Relaxed structures from a DFT study of the etch step (*Ge)2(*GeCl)SiCl → the surface without it + SiCl2(g) (SiCl2 leaving, with its neighbour's Cl) on Si0.5Ge0.5(100)-(2×1), with one Cl on each dimer atom

They can include metastable forms, forms that only their symmetry keeps from distorting, and reference structures, such as a clean host or a free molecule. Many lattices were held, and may come from another functional. Learned potentials proposed many of the starting structures, and made any amorphous part.

A slab (8 Cl, 28 Ge, 16 H and 28 Si atoms), relaxed in r2SCAN+rVV10 with the first 32 atoms held:
80
Lattice="11.0667 0 0 0 11.0667 0 0 0 25" pbc="T T F"
H 3.596 0.844 6.008
H 9.13 0.837 6.005
H 4.705 1.918 6.013
H 10.255 1.961 6.027
H 0.814 3.578 6.035
H 6.37 3.603 6.013
H 1.926 4.693 6.019
H 7.489 4.716 6.039
H 9.122 6.337 6.039
H 3.593 6.367 6
H 4.722 7.495 6.027
H 10.248 7.492 6.04
H 0.82 9.111 6.042
H 6.348 9.117 6.04
H 1.931 10.231 6.012
H 7.464 10.232 6.009
Ge 2.767 0 6.954
Ge 8.3 0 6.954
Si 0 2.767 6.954
Ge 5.533 2.767 6.954
Ge 2.767 5.533 6.954
Si 8.3 5.533 6.954
Si 0 8.3 6.954
Si 5.533 8.3 6.954
Si 1.383 1.383 8.337
Ge 6.917 1.383 8.337
Si 4.15 4.15 8.337
Ge 9.683 4.15 8.337
Si 1.383 6.917 8.337
Si 6.917 6.917 8.337
Ge 4.15 9.683 8.337
Ge 9.683 9.683 8.337
Si 2.72 2.81 9.672
Si 0.059 5.507 9.708
Ge 5.539 5.528 9.713
Ge 2.742 8.278 9.744
Si 8.259 8.298 9.683
Si 5.542 11.054 9.716
Ge 0.003 0.042 9.754
Ge 8.333 2.751 9.787
Ge 4.108 1.392 11
Ge 9.664 6.893 10.993
Si 1.373 4.121 11.147
Si 6.932 4.168 11.074
Si 1.391 9.708 11.079
Si 9.745 1.421 11.207
Ge 4.143 6.892 11.201
Ge 6.904 9.665 11.154
Ge 5.519 2.798 12.393
Si 8.284 5.539 12.39
Ge 11.049 8.308 12.405
Si 2.757 11.065 12.393
Ge 8.35 0.028 12.572
Si 0.052 2.759 12.602
Ge 2.732 5.478 12.641
Si 5.507 8.293 12.589
Si 6.919 6.869 13.83
Si 4.102 9.744 13.809
Si 1.465 1.303 13.886
Ge 6.86 1.426 13.894
Ge 9.658 4.23 13.881
Si 9.749 9.708 13.915
Ge 4.214 4.083 14.022
Ge 1.292 6.959 13.967
Ge 9.038 7.578 14.664
Si 5.107 0.355 15.07
Ge 7.779 3.314 15.143
Si 6.074 5.098 15.143
Ge 2.266 8.876 15.105
Si 0.5 10.602 15.102
Ge 3.372 2.079 15.185
Si 10.812 5.753 15.326
Cl 1.11 4.373 16.185
Cl 5.717 10.771 16.916
Cl 11.041 0.029 17.02
Cl 5.657 5.694 17.058
Cl 8.309 2.831 17.188
Cl 10.013 6.413 17.174
Cl 2.782 8.393 17.155
Cl 3.123 2.215 17.339

A slab (8 Cl, 28 Ge, 16 H and 28 Si atoms), relaxed in r2SCAN+rVV10 with the first 32 atoms held:
80
Lattice="11.0667 0 0 0 11.0667 0 0 0 25" pbc="T T F"
H 3.596 0.844 6.008
H 9.13 0.837 6.005
H 4.705 1.918 6.013
H 10.255 1.961 6.027
H 0.814 3.578 6.035
H 6.37 3.603 6.013
H 1.926 4.693 6.019
H 7.489 4.716 6.039
H 9.122 6.337 6.039
H 3.593 6.367 6
H 4.722 7.495 6.027
H 10.248 7.492 6.04
H 0.82 9.111 6.042
H 6.348 9.117 6.04
H 1.931 10.231 6.012
H 7.464 10.232 6.009
Ge 2.767 0 6.954
Ge 8.3 0 6.954
Si 0 2.767 6.954
Ge 5.533 2.767 6.954
Ge 2.767 5.533 6.954
Si 8.3 5.533 6.954
Si 0 8.3 6.954
Si 5.533 8.3 6.954
Si 1.383 1.383 8.337
Ge 6.917 1.383 8.337
Si 4.15 4.15 8.337
Ge 9.683 4.15 8.337
Si 1.383 6.917 8.337
Si 6.917 6.917 8.337
Ge 4.15 9.683 8.337
Ge 9.683 9.683 8.337
Si 2.722 2.808 9.672
Si 0.06 5.506 9.708
Ge 5.539 5.527 9.712
Ge 2.746 8.278 9.744
Si 8.259 8.298 9.684
Si 5.542 11.054 9.718
Ge 0.004 0.043 9.754
Ge 8.333 2.748 9.786
Ge 4.109 1.391 11.003
Ge 9.665 6.893 10.993
Si 1.375 4.119 11.146
Si 6.929 4.163 11.069
Si 1.397 9.711 11.074
Si 9.743 1.416 11.21
Ge 4.146 6.893 11.202
Ge 6.905 9.665 11.157
Ge 5.521 2.794 12.397
Si 8.277 5.535 12.382
Ge 11.054 8.314 12.397
Si 2.759 11.065 12.397
Ge 8.35 0.024 12.581
Si 0.052 2.756 12.599
Ge 2.734 5.477 12.639
Si 5.507 8.293 12.595
Si 6.911 6.855 13.829
Si 4.101 9.744 13.817
Si 1.461 1.301 13.889
Ge 6.857 1.42 13.902
Ge 9.654 4.227 13.869
Si 9.76 9.703 13.913
Ge 4.213 4.081 14.024
Ge 1.292 6.959 13.959
Ge 9.036 7.569 14.641
Si 5.099 0.357 15.081
Ge 7.783 3.311 15.14
Ge 2.266 8.868 15.108
Si 0.504 10.597 15.108
Ge 3.363 2.083 15.192
Si 6.073 5.09 15.151
Si 10.786 5.772 15.303
Cl 1.051 4.402 16.228
Cl 5.712 10.776 16.927
Cl 11.039 0.024 17.024
Cl 5.667 5.685 17.068
Cl 9.946 6.495 17.128
Cl 8.333 2.836 17.182
Cl 2.781 8.371 17.156
Cl 3.097 2.237 17.342

A slab (8 Cl, 28 Ge, 16 H and 28 Si atoms), relaxed in r2SCAN+rVV10 with the first 32 atoms held:
80
Lattice="11.0667 0 0 0 11.0667 0 0 0 25" pbc="T T F"
H 3.596 0.844 6.008
H 9.13 0.837 6.005
H 4.705 1.918 6.013
H 10.255 1.961 6.027
H 0.814 3.578 6.035
H 6.37 3.603 6.013
H 1.926 4.693 6.019
H 7.489 4.716 6.039
H 9.122 6.337 6.039
H 3.593 6.367 6
H 4.722 7.495 6.027
H 10.248 7.492 6.04
H 0.82 9.111 6.042
H 6.348 9.117 6.04
H 1.931 10.231 6.012
H 7.464 10.232 6.009
Ge 2.767 0 6.954
Ge 8.3 0 6.954
Si 0 2.767 6.954
Ge 5.533 2.767 6.954
Ge 2.767 5.533 6.954
Si 8.3 5.533 6.954
Si 0 8.3 6.954
Si 5.533 8.3 6.954
Si 1.383 1.383 8.337
Ge 6.917 1.383 8.337
Si 4.15 4.15 8.337
Ge 9.683 4.15 8.337
Si 1.383 6.917 8.337
Si 6.917 6.917 8.337
Ge 4.15 9.683 8.337
Ge 9.683 9.683 8.337
Si 2.744 2.785 9.655
Si 0.062 5.504 9.695
Ge 5.54 5.53 9.743
Ge 2.741 8.279 9.749
Si 8.24 8.315 9.664
Si 5.542 11.053 9.71
Ge 0.005 0.04 9.78
Ge 8.328 2.756 9.792
Ge 9.646 6.909 10.934
Ge 4.125 1.379 11.013
Si 1.404 4.096 11.092
Si 6.96 4.182 11.11
Si 1.375 9.671 11.107
Ge 6.889 9.677 11.149
Si 9.723 1.43 11.23
Ge 4.141 6.918 11.229
Ge 5.538 2.799 12.408
Si 8.344 5.583 12.401
Ge 11.003 8.242 12.412
Si 2.767 11.027 12.39
Ge 8.341 0.004 12.587
Si 0.074 2.793 12.571
Ge 2.701 5.461 12.609
Si 5.536 8.301 12.621
Si 1.425 1.264 13.832
Ge 6.908 1.47 13.931
Ge 9.94 4.498 13.886
Si 7.051 6.954 13.853
Si 9.651 9.576 13.916
Si 4.048 9.682 13.857
Ge 4.231 4.139 14.011
Ge 0.991 6.63 13.959
Si 0.404 10.553 15.027
Si 5.057 0.387 15.117
Ge 3.312 2.126 15.08
Ge 7.935 3.469 15.125
Si 6.133 5.176 15.092
Ge 2.07 8.705 15.053
Ge 8.954 7.656 15.238
Cl 11.014 0.017 16.962
Si 2.139 5.13 17.024
Cl 5.738 5.729 17.033
Cl 5.536 10.921 17.039
Cl 2.632 8.377 17.136
Cl 2.78 2.527 17.206
Cl 8.205 2.866 17.193
Cl 0.08 4.81 17.318
Cl 2.763 5.391 18.993

A slab (6 Cl, 28 Ge, 16 H and 27 Si atoms), relaxed in r2SCAN+rVV10 with the first 32 atoms held:
77
Lattice="11.0667 0 0 0 11.0667 0 0 0 25" pbc="T T F"
H 3.596 0.844 6.008
H 9.13 0.837 6.005
H 4.705 1.918 6.013
H 10.255 1.961 6.027
H 0.814 3.578 6.035
H 6.37 3.603 6.013
H 1.926 4.693 6.019
H 7.489 4.716 6.039
H 9.122 6.337 6.039
H 3.593 6.367 6
H 4.722 7.495 6.027
H 10.248 7.492 6.04
H 0.82 9.111 6.042
H 6.348 9.117 6.04
H 1.931 10.231 6.012
H 7.464 10.232 6.009
Ge 2.767 0 6.954
Ge 8.3 0 6.954
Si 0 2.767 6.954
Ge 5.533 2.767 6.954
Ge 2.767 5.533 6.954
Si 8.3 5.533 6.954
Si 0 8.3 6.954
Si 5.533 8.3 6.954
Si 1.383 1.383 8.337
Ge 6.917 1.383 8.337
Si 4.15 4.15 8.337
Ge 9.683 4.15 8.337
Si 1.383 6.917 8.337
Si 6.917 6.917 8.337
Ge 4.15 9.683 8.337
Ge 9.683 9.683 8.337
Si 2.746 2.784 9.657
Si 0.062 5.504 9.695
Ge 5.538 5.532 9.743
Ge 2.742 8.279 9.749
Si 8.237 8.319 9.664
Si 5.542 11.052 9.71
Ge 0.003 0.042 9.779
Ge 8.331 2.755 9.791
Ge 9.643 6.911 10.929
Ge 4.125 1.374 11.016
Si 1.401 4.094 11.092
Si 6.965 4.184 11.105
Si 1.383 9.681 11.102
Si 9.721 1.428 11.234
Ge 4.142 6.923 11.235
Ge 6.889 9.681 11.154
Ge 5.557 2.785 12.397
Si 8.343 5.589 12.399
Ge 10.996 8.263 12.392
Si 2.767 11.03 12.401
Ge 8.337 0.008 12.6
Si 0.078 2.784 12.571
Ge 2.703 5.457 12.609
Si 5.533 8.309 12.63
Si 1.436 1.27 13.848
Ge 9.934 4.491 13.869
Ge 0.983 6.663 13.925
Si 7.045 6.954 13.858
Si 9.655 9.577 13.917
Si 4.045 9.687 13.871
Ge 6.905 1.471 13.954
Ge 4.242 4.107 13.976
Si 0.404 10.554 15.034
Si 5.035 0.407 15.136
Ge 3.29 2.157 15.139
Ge 7.935 3.488 15.133
Si 6.107 5.177 15.085
Ge 2.074 8.703 15.082
Ge 8.961 7.647 15.23
Cl 10.983 0.008 16.963
Cl 5.653 5.729 17.014
Cl 5.546 10.927 17.047
Cl 2.651 8.372 17.15
Cl 2.741 2.626 17.186
Cl 8.311 2.967 17.207

A slab (6 Cl, 28 Ge, 16 H and 27 Si atoms), relaxed in r2SCAN+rVV10 with the first 32 atoms held:
77
Lattice="11.0667 0 0 0 11.0667 0 0 0 25" pbc="T T F"
H 3.596 0.844 6.008
H 9.13 0.837 6.005
H 4.705 1.918 6.013
H 10.255 1.961 6.027
H 0.814 3.578 6.035
H 6.37 3.603 6.013
H 1.926 4.693 6.019
H 7.489 4.716 6.039
H 9.122 6.337 6.039
H 3.593 6.367 6
H 4.722 7.495 6.027
H 10.248 7.492 6.04
H 0.82 9.111 6.042
H 6.348 9.117 6.04
H 1.931 10.231 6.012
H 7.464 10.232 6.009
Ge 2.767 0 6.954
Ge 8.3 0 6.954
Si 0 2.767 6.954
Ge 5.533 2.767 6.954
Ge 2.767 5.533 6.954
Si 8.3 5.533 6.954
Si 0 8.3 6.954
Si 5.533 8.3 6.954
Si 1.383 1.383 8.337
Ge 6.917 1.383 8.337
Si 4.15 4.15 8.337
Ge 9.683 4.15 8.337
Si 1.383 6.917 8.337
Si 6.917 6.917 8.337
Ge 4.15 9.683 8.337
Ge 9.683 9.683 8.337
Si 5.526 0.001 9.706
Si 2.729 2.802 9.663
Si 0.073 5.491 9.681
Ge 5.542 5.536 9.732
Si 8.252 8.306 9.681
Ge 11.065 0.036 9.771
Ge 8.324 2.751 9.802
Ge 2.751 8.282 9.756
Ge 9.685 6.875 10.935
Ge 4.103 1.398 11.014
Si 1.385 4.108 11.119
Si 6.952 4.196 11.102
Si 1.38 9.688 11.096
Ge 6.881 9.695 11.134
Si 9.709 1.389 11.235
Ge 4.181 6.928 11.236
Ge 5.541 2.8 12.397
Si 8.336 5.595 12.396
Ge 11.005 8.269 12.389
Si 2.746 11.055 12.398
Si 0.037 2.757 12.561
Ge 2.733 5.491 12.597
Si 5.566 8.343 12.65
Ge 8.31 11.038 12.635
Si 1.35 1.231 13.844
Si 7.214 7.087 13.842
Ge 9.751 4.286 13.88
Si 9.519 9.371 13.891
Si 4.081 9.772 13.87
Ge 6.831 1.434 13.962
Ge 4.28 4.177 13.972
Ge 1.233 6.862 13.962
Si 4.986 0.461 15.149
Ge 3.23 2.201 15.131
Ge 7.825 3.384 15.092
Si 6.21 5.266 15.118
Ge 2.187 8.828 15.054
Si 0.306 10.448 15.059
Ge 10.359 6.202 15.348
Cl 10.955 11.032 16.981
Cl 5.706 5.729 17.05
Cl 2.665 8.364 17.129
Cl 5.478 11.001 17.068
Cl 2.648 2.684 17.169
Cl 8.386 2.97 17.156
